Relaxed surfaces of Ag3Al2V3O12 (Ia-3d)

Miller indices refer to the conventional cell with roughly a = 12.2 Å. A slab's termination, or an adsorbate's site, needn't be the most stable one. Unless it was free, the lattice is the bulk crystal's, which may come from another functional.

A (100) slab with Ag2Al4V8O30 beyond the crystal's formula (Ag44Al32O198V50, net moment 4.6 μB), relaxed in r2SCAN:
324
Lattice="17.3323 0 0 0 17.3323 0 0 0 28.858" pbc="T T F"
O 15.598 6.766 6.94
O 6.519 15.012 6.967
O 5.495 5.549 7.386
O 7.406 7.499 7.393
O 14.075 4.868 7.91
O 16.682 0.403 8.296
V 15.039 6.203 8.311
V 6.467 6.557 8.339
O 0.411 8.424 8.45
O 13.412 12.661 8.4
O 4.377 13.848 8.373
V 5.997 14.812 8.439
O 9.152 16.967 8.428
Ag 9.445 7.657 8.503
O 4.254 3.36 8.711
O 11.599 4.195 8.74
Ag 3.759 5.54 8.654
O 8.7 9.791 8.709
Ag 7.908 1.287 8.878
Ag 5.227 11.868 8.939
Ag 11.575 13.532 8.877
Ag 1.18 16.93 8.968
O 16.116 12.849 9.057
O 14.1 17.176 9.088
Ag 13.504 3.263 9.156
O 14.182 7.631 9.19
Ag 15.948 9.432 9.173
O 5.529 16.34 9.174
O 16.328 5.457 9.312
O 11.494 7.006 9.255
O 5.177 7.359 9.324
O 5.938 9.834 9.273
O 9.621 14.388 9.316
O 7.046 3.197 9.362
O 7.599 5.692 9.376
O 1.699 6.028 9.396
O 7.11 13.846 9.384
V 15.654 0.533 9.576
V 14.484 12.439 9.643
O 1.659 13.56 9.606
O 3.029 15.905 9.56
V 1.251 7.768 9.695
V 3.24 14.216 9.694
V 9.671 16.108 9.727
O 2.829 8.397 9.81
O 15.289 2.179 9.874
V 5.349 3.07 9.907
V 11.465 5.352 9.918
Al 12.655 8.156 9.922
V 7.616 9.938 9.911
Al 0.501 4.894 9.981
Al 4.546 8.947 10.004
Al 0.208 12.626 10.015
Al 12.744 0.125 10.138
O 1.299 3.334 10.106
O 11.71 9.654 10.128
O 14.544 10.808 10.094
Al 8.651 13.07 10.134
O 11.364 16.412 10.054
Al 4.241 17.254 10.129
O 12.073 1.765 10.211
Al 8.339 4.236 10.153
O 2.696 0.962 10.257
O 0.975 11.068 10.297
O 10.258 12.056 10.262
O 5.222 1.41 10.396
O 9.446 2.724 10.372
O 3.669 10.587 10.433
O 9.873 5.215 10.53
O 7.728 11.562 10.51
O 13.886 13.396 11.04
Ag 15.182 15.179 11.048
O 16.409 17.042 10.999
O 12.723 5.088 11.085
O 0.27 7.948 11.118
O 7.973 8.745 11.131
O 4.105 13.807 11.078
O 8.668 16.556 11.065
V 1.973 2.184 11.206
O 5.003 4.208 11.155
Ag 15.26 6.646 11.212
V 11.009 10.831 11.191
V 10.756 2.208 11.313
Ag 6.499 6.608 11.34
Ag 6.53 15.304 11.292
V 2.284 10.802 11.383
O 16.813 12.962 11.611
O 13.58 0.03 11.705
O 0.077 5.12 11.711
O 12.973 7.854 11.665
O 5.139 8.727 11.707
O 7.664 4.339 11.814
O 8.631 13.805 11.779
O 4.369 16.557 11.785
Ag 16.051 3.268 11.864
O 0.665 1.57 12.149
O 12.287 11.482 12.159
O 10.298 0.867 12.283
O 3.15 2.766 12.316
Ag 14.18 9.774 12.342
O 9.822 10.246 12.301
O 1.604 16.46 12.341
O 7.746 1.621 12.39
O 13.851 2.771 12.391
O 11.29 3.422 12.399
O 2.769 5.328 12.41
O 10.274 7.723 12.435
O 16.547 10.27 12.394
O 5.208 11.443 12.446
O 2.612 12.177 12.396
O 11.374 13.93 12.361
O 1.831 9.508 12.465
Al 13.075 13.095 12.73
Al 17.225 17.289 12.704
Al 8.656 0.007 12.806
Ag 3.354 7.561 12.801
Al 4.3 4.299 12.889
Al 12.946 4.387 12.853
Ag 9.626 5.453 12.939
Al 0.11 8.647 12.868
Al 8.7 8.728 12.861
V 16.32 11.883 12.901
Al 4.28 13.033 12.887
Ag 1.052 14.174 12.887
Ag 5.366 1.086 12.993
V 14.039 1.158 12.952
V 7.453 3.174 13.047
V 1.169 5.46 13.019
V 11.874 7.573 12.993
V 5.483 9.848 12.995
Ag 7.595 11.962 13.043
V 9.798 14.119 13.001
Ag 11.916 16.229 12.977
V 3.177 16.254 13.002
O 15.674 0.899 13.347
O 14.565 5.302 13.286
O 15.782 7.765 13.31
O 14.678 12.143 13.31
O 5.897 13.935 13.345
O 5.29 5.883 13.45
O 13.917 14.656 13.443
O 16.423 15.707 13.392
O 7.048 16.464 13.377
O 5.801 3.298 13.539
O 12.045 5.937 13.518
O 7.724 7.138 13.468
O 7.137 9.694 13.469
O 3.375 14.608 13.487
O 9.588 15.778 13.453
O 0.947 7.08 13.553
O 8.634 3.621 14.228
O 0.795 4.304 14.202
O 12.25 8.735 14.188
O 4.36 9.427 14.215
O 0.037 12.278 14.197
O 3.567 0.008 14.273
O 12.981 0.801 14.255
O 9.417 13.017 14.278
Ag 2.167 2.101 14.429
Ag 10.833 2.154 14.429
V 15.17 6.518 14.351
Ag 2.167 10.86 14.429
Ag 10.833 10.919 14.429
V 6.482 15.185 14.396
V 6.496 6.518 14.507
V 15.183 15.185 14.462
O 0.766 0.008 14.585
O 8.684 0.801 14.603
O 13.032 3.621 14.63
O 17.305 9.427 14.643
O 12.248 13.017 14.58
O 3.538 4.304 14.656
O 9.416 8.735 14.67
O 4.296 12.278 14.661
O 15.864 3.298 15.319
O 9.62 5.937 15.34
O 3.386 7.08 15.305
O 16.376 5.883 15.408
O 13.942 7.138 15.39
O 14.528 9.694 15.389
O 0.958 14.608 15.371
O 7.748 14.656 15.415
O 12.077 15.778 15.405
O 5.991 0.899 15.511
O 5.883 7.765 15.548
O 6.987 12.143 15.548
O 15.768 13.935 15.513
O 5.242 15.707 15.466
O 14.617 16.464 15.481
O 7.101 5.302 15.572
V 14.212 3.174 15.811
V 3.164 5.46 15.839
Ag 14.071 11.962 15.815
Ag 16.299 1.086 15.865
V 7.626 1.158 15.906
Ag 12.039 5.453 15.919
V 9.792 7.573 15.865
V 16.183 9.848 15.863
V 11.867 14.119 15.857
Ag 9.75 16.229 15.881
V 1.157 16.254 15.856
Al 0.033 4.299 15.969
Al 8.72 4.387 16.005
Al 4.223 8.647 15.99
Al 12.966 8.728 15.997
V 5.345 11.883 15.956
Al 0.053 13.033 15.971
Ag 3.281 14.174 15.971
Al 13.01 0.007 16.052
Ag 0.979 7.561 16.057
Al 8.59 13.095 16.128
Al 4.44 17.289 16.154
O 1.564 5.328 16.448
O 11.392 7.723 16.423
O 2.502 9.508 16.393
O 16.457 11.443 16.412
O 13.92 1.621 16.468
O 1.183 2.766 16.542
O 7.815 2.771 16.466
O 10.375 3.422 16.459
Ag 7.485 9.774 16.516
O 5.119 10.27 16.464
O 1.722 12.177 16.462
O 10.292 13.93 16.497
O 2.729 16.46 16.517
O 11.367 0.867 16.575
O 11.844 10.246 16.557
O 3.668 1.57 16.709
O 9.379 11.482 16.699
Ag 5.614 3.268 16.994
O 14.001 4.339 17.044
O 4.257 5.12 17.147
O 13.035 13.805 17.079
O 17.296 16.557 17.073
O 8.085 0.03 17.153
O 8.692 7.854 17.193
O 16.527 8.727 17.151
O 4.852 12.962 17.247
V 10.909 2.208 17.545
Ag 15.166 6.608 17.518
V 2.049 10.802 17.475
Ag 6.405 6.646 17.646
Ag 15.136 15.304 17.566
V 2.36 2.184 17.652
O 16.663 4.208 17.703
O 4.063 7.948 17.74
O 13.692 8.745 17.727
V 10.656 10.831 17.667
O 8.942 5.088 17.773
O 7.78 13.396 17.818
O 0.228 13.807 17.78
Ag 6.483 15.179 17.81
O 12.997 16.556 17.793
O 5.257 17.042 17.859
O 11.793 5.215 18.328
O 13.937 11.562 18.348
O 0.664 10.587 18.425
O 16.443 1.41 18.462
O 12.22 2.724 18.486
O 1.637 0.962 18.601
O 9.592 1.765 18.647
O 3.358 11.068 18.561
O 11.408 12.056 18.596
Al 8.921 0.125 18.72
Al 13.327 4.236 18.705
O 9.955 9.654 18.73
Al 13.015 13.07 18.724
Al 0.092 17.254 18.729
O 3.034 3.334 18.752
O 7.121 10.808 18.764
Al 4.126 12.626 18.843
O 10.301 16.412 18.804
Al 3.832 4.894 18.877
V 10.2 5.352 18.94
Al 9.011 8.156 18.936
Al 17.12 8.947 18.854
V 14.049 9.938 18.947
O 6.377 2.179 18.984
V 16.316 3.07 18.951
O 1.504 8.397 19.048
V 11.995 16.108 19.131
V 3.082 7.768 19.163
V 7.182 12.439 19.215
V 1.093 14.216 19.164
V 6.012 0.533 19.282
O 2.674 13.56 19.252
O 1.304 15.905 19.298
O 14.619 3.197 19.496
O 5.337 5.457 19.546
O 14.067 5.692 19.482
O 2.634 6.028 19.462
O 16.488 7.359 19.534
O 14.556 13.846 19.474
O 12.044 14.388 19.542
O 10.171 7.006 19.603
O 15.727 9.834 19.585
Ag 8.161 3.263 19.702
O 7.483 7.631 19.668
Ag 5.717 9.432 19.685
O 16.136 16.34 19.684
O 5.549 12.849 19.801
O 7.565 17.176 19.77
Ag 16.439 11.868 19.919
Ag 3.153 16.93 19.89
Ag 13.757 1.287 19.98
Ag 10.091 13.532 19.981
O 0.079 3.36 20.147
O 10.066 4.195 20.117
O 12.965 9.791 20.149
Ag 0.574 5.54 20.204
Ag 12.22 7.657 20.355
O 3.922 8.424 20.408
V 15.668 14.812 20.419
O 12.513 16.967 20.43
V 6.627 6.203 20.547
V 15.199 6.557 20.519
O 8.253 12.661 20.458
O 17.289 13.848 20.485
O 4.983 0.403 20.562
O 7.59 4.868 20.948
O 16.17 5.549 21.472
O 14.26 7.499 21.465
O 6.067 6.766 21.918
O 15.146 15.012 21.891

A (100) slab with AgAl2V5O18 beyond the crystal's formula (Ag22Al16O102V26, net moment 3.3 μB), relaxed in r2SCAN:
166
Lattice="12.2558 0 0 0 12.2558 0 0 0 28.858" pbc="T T F"
O 6.204 2.903 6.938
O 0.35 8.16 7.263
O 0.035 10.791 7.477
V 0.13 9.311 8.342
O 5.569 0.578 8.379
V 5.99 2.41 8.418
O 6.811 6.314 8.413
O 0.754 5.607 8.563
O 11.464 0.802 8.716
Ag 4.762 6.524 8.832
Ag 1.173 12.022 8.796
Ag 10.937 5.532 8.983
O 4.527 3.083 9.121
Ag 7.442 11.851 9.052
O 2.83 7.348 9.324
O 10.95 8.92 9.336
O 9.473 11.063 9.315
O 7.422 2.665 9.387
O 8.923 4.837 9.385
O 1.594 9.682 9.364
O 3.008 0.996 9.526
O 3.961 10.713 9.616
V 4.463 0.061 9.69
V 7.783 6.159 9.732
V 1.711 6.044 9.822
V 10.527 0.132 9.891
O 8.721 7.593 9.98
Al 3.171 9.02 9.987
Al 9.298 9.351 9.995
Al 2.969 2.853 10.063
Al 9.04 3.161 10.143
O 2.693 4.675 10.247
O 7.425 9.754 10.316
O 9.458 1.395 10.412
O 1.182 2.584 10.35
O 10.883 3.524 10.407
O 4.945 8.564 10.363
O 5.369 0.412 11.076
O 6.763 5.756 11.094
O 0.654 6.583 11.096
O 11.616 11.822 11.124
Ag 5.928 3.438 11.195
Ag 0.039 9.15 11.267
V 6.178 9.2 11.34
V 12.195 3.06 11.385
O 3.619 2.512 11.716
O 2.604 8.76 11.697
O 9.746 9.709 11.726
O 8.514 3.635 11.802
O 1.748 0.49 12.388
O 0.514 4.343 12.417
O 10.468 5.649 12.364
O 4.389 6.675 12.401
O 6.751 7.972 12.439
O 5.546 10.457 12.376
O 7.861 11.739 12.369
O 11.69 1.797 12.479
Ag 3.095 4.622 12.835
Al 0.024 6.13 12.831
Ag 9.237 7.66 12.792
Al 6.075 12.235 12.846
Al 12.198 0.003 12.86
Ag 9.11 1.531 12.937
Al 6.19 6.195 12.856
Ag 3.012 10.744 12.874
V 3.036 1.463 12.963
V 9.189 4.68 12.993
V 3.106 7.653 12.956
V 9.151 10.768 12.964
O 6.557 1.771 13.355
O 5.685 4.384 13.363
O 11.799 7.907 13.389
O 0.443 10.481 13.397
O 4.326 0.438 13.487
O 7.923 5.717 13.529
O 1.806 6.634 13.453
O 10.431 11.791 13.507
O 2.54 2.53 14.202
O 9.713 3.613 14.231
O 3.607 8.675 14.233
O 8.636 9.718 14.21
Ag 0.007 3.057 14.429
V 6.128 3.069 14.403
Ag 6.103 9.217 14.429
V 12.251 9.191 14.455
O 11.707 5.607 14.627
O 5.602 6.684 14.647
O 6.644 11.712 14.625
O 0.534 0.524 14.656
O 9.603 7.397 15.329
O 8.686 1.257 15.405
O 3.529 4.889 15.351
O 2.626 10.993 15.371
O 4.838 2.621 15.461
O 7.413 3.521 15.469
O 1.293 8.763 15.503
O 10.936 9.635 15.495
V 1.601 0.028 15.894
V 10.64 6.13 15.865
Ag 1.533 6.21 15.921
V 4.551 6.169 15.894
V 7.666 12.214 15.902
Ag 4.576 0.052 15.984
Al 9.19 3.04 16.027
Al 3.061 3.121 15.998
Al 9.125 9.13 16.002
Al 3.085 9.245 16.012
Ag 10.698 12.225 16.023
Ag 7.66 6.083 16.066
O 10.977 2.55 16.441
O 1.267 3.629 16.379
O 7.347 8.569 16.419
O 2.574 1.316 16.47
O 9.67 4.851 16.494
O 3.581 7.459 16.489
O 4.863 9.774 16.482
O 8.644 10.931 16.457
O 5.611 5.574 17.132
O 11.684 6.805 17.056
O 0.552 11.7 17.142
O 6.56 0.46 17.161
V 0.004 3.125 17.473
V 6.119 9.142 17.518
Ag 6.169 3.025 17.591
O 3.497 3.704 17.734
Ag 11.881 9.391 17.663
O 8.737 2.41 17.762
O 9.564 8.557 17.764
O 2.652 9.951 17.782
O 1.669 5.862 18.446
O 0.48 1.882 18.508
O 11.796 4.437 18.451
O 5.566 7.895 18.542
O 6.756 10.374 18.495
O 10.645 0.371 18.611
Al 12.158 6.28 18.715
Al 0.21 0.095 18.795
Al 5.969 6.022 18.863
O 7.727 6.598 18.878
Al 6.3 12.149 18.871
V 9.275 1.353 19.036
V 2.932 4.793 18.967
V 9.161 7.536 19.126
V 3.003 10.857 19.168
O 4.606 11.358 19.242
O 2.068 0.056 19.332
O 7.972 0.234 19.534
O 5.638 1.47 19.494
O 6.4 4.37 19.522
O 4.257 5.847 19.543
O 10.483 6.396 19.473
O 0.399 7.897 19.471
O 12.237 10.792 19.737
Ag 3.468 7.878 19.806
Ag 9.788 4.383 19.875
Ag 8.795 10.558 20.026
Ag 3.297 1.89 20.062
O 2.262 3.856 20.142
O 9.713 2.31 20.295
O 9.005 8.509 20.445
V 0.654 9.33 20.44
V 6.009 2.934 20.516
O 2.486 9.751 20.479
O 4.529 3.029 21.381
O 7.16 2.714 21.595
O 0.161 9.116 21.92
